Relaxed structures from a DFT study of these cases:
- V (Im-3m)
- pseudomorphic V on monolayer WS2

They can include metastable forms and reference structures, such as a clean host or a free molecule. Learned potentials proposed many of the starting structures, and made any amorphous part.

Whole layers (S2VW, net moment 4 μB), relaxed in r2SCAN+rVV10:
4
Lattice="3.1701 0 0 1.5851 2.7454 0 0 0 25.1" pbc="T T F"
S 1.585 0.915 1.886
W 0 0 3.43
S 1.585 0.915 5.11
V 3.17 1.83 6.846

Whole layers (S2VW, net moment 3.8 μB), relaxed in r2SCAN+rVV10:
4
Lattice="3.1701 0 0 1.5851 2.7454 0 0 0 25.1" pbc="T T F"
S 1.586 0.914 1.976
W 1.586 2.745 3.536
S 1.586 0.914 5.119
V 1.581 0.917 7.521

Whole layers (S2VW, net moment 2.4 μB), relaxed in r2SCAN+rVV10:
4
Lattice="3.1701 0 0 1.5851 2.7454 0 0 0 25.1" pbc="T T F"
S 1.387 0.801 2.05
W 4.557 2.631 3.592
S 1.387 0.801 5.245
V 4.557 2.631 6.645

Whole layers (S2VW), relaxed in PBEsol:
4
Lattice="3.1463 0 0 1.5732 2.7248 0 0 0 24.9115" pbc="T T F"
S 1.573 0.908 1.965
W 0 0 3.513
S 1.573 0.908 5.213
V 0 0 6.468

Whole layers (S2VW), relaxed in rev-vdW-DF2:
4
Lattice="3.1733 0 0 1.5866 2.7482 0 0 0 25.1254" pbc="T T F"
S 1.587 0.916 1.983
W 0 0 3.537
S 1.587 0.916 5.255
V 0 0 6.526

Whole layers (S2V2W, net moment 1.2 μB), relaxed in r2SCAN+rVV10:
5
Lattice="3.1701 0 0 1.5851 2.7454 0 0 0 25.1" pbc="T T F"
S 1.585 0.915 1.942
W 0 0 3.486
S 1.585 0.915 5.143
V 0 0 6.68
V 1.585 0.915 8.482

Whole layers (S2V2W, net moment 1.2 μB), relaxed in r2SCAN+rVV10:
5
Lattice="3.1701 0 0 1.5851 2.7454 0 0 0 25.1" pbc="T T F"
S 1.427 0.824 1.988
W 4.597 2.654 3.535
S 1.427 0.824 5.182
V 4.596 2.654 6.715
V 3.011 1.739 8.512

Whole layers (S2V2W), relaxed in r2SCAN+rVV10:
5
Lattice="3.1701 0 0 1.5851 2.7454 0 0 0 25.1" pbc="T T F"
S 1.742 1.007 2.024
W 0.157 0.092 3.584
S 1.742 1.007 5.162
V 1.743 1.008 7.636
V 3.329 1.923 9.347

Whole layers (S2V2W, net moment 0.5 μB), relaxed in r2SCAN+rVV10:
5
Lattice="3.1701 0 0 1.5851 2.7454 0 0 0 25.1" pbc="T T F"
S 1.585 0.915 1.888
W 0 0 3.427
S 1.585 0.915 5.116
V 3.17 1.83 6.898
V 1.585 0.915 8.669

Whole layers (S2V2W, net moment 0.6 μB), relaxed in r2SCAN+rVV10:
5
Lattice="3.1701 0 0 1.5851 2.7454 0 0 0 25.1" pbc="T T F"
S 1.744 1.007 1.945
W 0.159 0.092 3.484
S 1.745 1.007 5.168
V 3.326 1.92 6.917
V 0.158 0.091 8.684

Whole layers (S2V2W, net moment 1.2 μB), relaxed in PBEsol:
5
Lattice="3.1463 0 0 1.5732 2.7248 0 0 0 24.9115" pbc="T T F"
S 1.573 0.908 1.933
W 0 0 3.489
S 1.573 0.908 5.131
V 0 0 6.675
V 3.146 1.816 8.344

Whole layers (S2V2W, net moment 1.2 μB), relaxed in rev-vdW-DF2:
5
Lattice="3.1733 0 0 1.5866 2.7482 0 0 0 25.1254" pbc="T T F"
S 1.586 0.916 1.945
W 0 0 3.509
S 1.586 0.916 5.167
V 0 0 6.742
V 3.174 1.832 8.417

Whole layers (S2V3W, net moment 2 μB), relaxed in r2SCAN+rVV10:
6
Lattice="3.1701 0 0 1.5851 2.7454 0 0 0 25.1" pbc="T T F"
S 1.585 0.915 1.993
W 0 0 3.54
S 1.585 0.915 5.182
V 0 0 6.652
V 3.17 1.83 8.509
V 0 0 10.208

Whole layers (S2V3W, net moment 2.6 μB), relaxed in r2SCAN+rVV10:
6
Lattice="3.1701 0 0 1.5851 2.7454 0 0 0 25.1" pbc="T T F"
S 1.585 0.915 1.953
W 0 0 3.5
S 1.585 0.915 5.144
V 0 0 6.619
V 3.17 1.83 8.54
V 1.584 0.916 10.329

Whole layers (S2V3W, net moment 2.4 μB), relaxed in r2SCAN+rVV10:
6
Lattice="3.1701 0 0 1.5851 2.7454 0 0 0 25.1" pbc="T T F"
S 1.585 0.915 1.965
W 0 0 3.511
S 1.585 0.915 5.171
V 0 0 6.638
V 1.585 0.915 8.512
V 3.169 1.831 10.297

Whole layers (S2V3W, net moment 1.8 μB), relaxed in r2SCAN+rVV10:
6
Lattice="3.1701 0 0 1.5851 2.7454 0 0 0 25.1" pbc="T T F"
S 1.585 0.915 1.994
W 0 0 3.541
S 1.585 0.915 5.195
V 0 0 6.668
V 1.585 0.915 8.497
V 0 0 10.198

Whole layers (S2V3W, net moment 2.4 μB), relaxed in r2SCAN+rVV10:
6
Lattice="3.1701 0 0 1.5851 2.7454 0 0 0 25.1" pbc="T T F"
S 1.187 0.685 1.996
W 4.358 2.516 3.539
S 1.193 0.689 5.201
V 4.382 2.53 6.636
V 2.1 1.212 8.584
V 0.253 0.146 10.338

Whole layers (S2V3W, net moment 3.8 μB), relaxed in r2SCAN+rVV10:
6
Lattice="3.1701 0 0 1.5851 2.7454 0 0 0 25.1" pbc="T T F"
S 1.579 0.917 1.98
W 3.164 0.002 3.541
S 1.579 0.918 5.123
V 1.589 0.914 7.562
V 3.177 1.827 9.378
V 1.589 2.744 11.156

Whole layers (S2V3W, net moment 3.5 μB), relaxed in r2SCAN+rVV10:
6
Lattice="3.1701 0 0 1.5851 2.7454 0 0 0 25.1" pbc="T T F"
S 1.453 0.84 2.048
W 4.623 2.67 3.608
S 1.453 0.84 5.189
V 1.452 0.839 7.629
V 3.037 1.754 9.376
V 1.452 0.839 11.09

Whole layers (S2V3W, net moment 3 μB), relaxed in r2SCAN+rVV10:
6
Lattice="3.1701 0 0 1.5851 2.7454 0 0 0 25.1" pbc="T T F"
S 1.585 0.915 1.916
W 0 0 3.454
S 1.585 0.915 5.147
V 3.17 1.83 6.884
V 0 0 8.691
V 3.17 1.83 10.43

Whole layers (S2V3W, net moment 3.5 μB), relaxed in r2SCAN+rVV10:
6
Lattice="3.1701 0 0 1.5851 2.7454 0 0 0 25.1" pbc="T T F"
S 1.716 0.991 1.933
W 0.131 0.076 3.473
S 1.716 0.991 5.152
V 3.295 1.907 6.855
V 0.134 0.076 8.751
V 1.724 0.991 10.557

Whole layers (S2V3W, net moment 3.1 μB), relaxed in r2SCAN+rVV10:
6
Lattice="3.1701 0 0 1.5851 2.7454 0 0 0 25.1" pbc="T T F"
S 1.585 0.915 1.905
W 0 0 3.443
S 1.585 0.915 5.142
V 3.17 1.83 6.917
V 1.585 0.915 8.7
V 3.17 1.83 10.44

Whole layers (S2V3W, net moment 3.8 μB), relaxed in r2SCAN+rVV10:
6
Lattice="3.1701 0 0 1.5851 2.7454 0 0 0 25.1" pbc="T T F"
S 1.456 0.841 1.899
W 4.626 2.671 3.442
S 1.456 0.841 5.127
V 3.036 1.752 6.881
V 1.45 0.837 8.79
V 4.619 2.667 10.607

Whole layers (S2V3W, net moment 1 μB), relaxed in PBEsol:
6
Lattice="3.1463 0 0 1.5732 2.7248 0 0 0 24.9115" pbc="T T F"
S 1.573 0.908 1.99
W 0 0 3.543
S 1.573 0.908 5.189
V 0 0 6.621
V 3.146 1.816 8.463
V 0 0 10.057

Whole layers (S2V3W, net moment 1.1 μB), relaxed in rev-vdW-DF2:
6
Lattice="3.1733 0 0 1.5866 2.7482 0 0 0 25.1254" pbc="T T F"
S 1.587 0.916 2.008
W 0 0 3.57
S 1.587 0.916 5.228
V 0 0 6.693
V 3.173 1.832 8.522
V 0 0 10.134
